Relaxed crystal structures

Cs2PbO3 (Cmcm), relaxed in HSE06:
{"group": "Cmcm", "cell": {"a": 11.409, "b": 7.851, "c": 6.075}, "sites": [["Cs", "8g", 0.1624, 0.1446, 0.25], ["Pb", "4c", 0, 0.588, 0.25], ["O", "4c", 0, 0.846, 0.25], ["O", "8e", 0.3777, 0, 0]]}

Ca4PbO5 (I4/m), relaxed in HSE06:
{"group": "I4/m", "cell": {"a": 7.733, "c": 4.898}, "sites": [["Pb", "2a", 0, 0, 0], ["Ca", "8h", 0.1978, 0.3973, 0], ["O", "2b", 0, 0, 0.5], ["O", "8h", 0.3148, 0.1088, 0]]}

Ca3PbO4 (I4/mmm), relaxed in HSE06:
{"group": "I4/mmm", "cell": {"a": 4.924, "c": 9.835}, "sites": [["Pb", "2a", 0, 0, 0], ["Ca", "2b", 0, 0, 0.5], ["Ca", "4d", 0, 0.5, 0.25], ["O", "4c", 0, 0.5, 0], ["O", "4e", 0, 0, 0.264]]}

PbMg4O5 (I4/m), relaxed in HSE06:
{"group": "I4/m", "cell": {"a": 7.012, "c": 4.603}, "sites": [["Pb", "2a", 0, 0, 0], ["Mg", "8h", 0.1967, 0.3954, 0], ["O", "2b", 0, 0, 0.5], ["O", "8h", 0.3283, 0.1223, 0]]}

Ca4PbO5 (I4), relaxed in HSE06:
{"group": "I4", "cell": {"a": 7.723, "c": 4.919}, "sites": [["Pb", "2a", 0, 0, 0.005], ["Ca", "8c", 0.1978, 0.3972, 0.0043], ["O", "2a", 0, 0, 0.4658], ["O", "8c", 0.315, 0.1089, 0.0103]]}
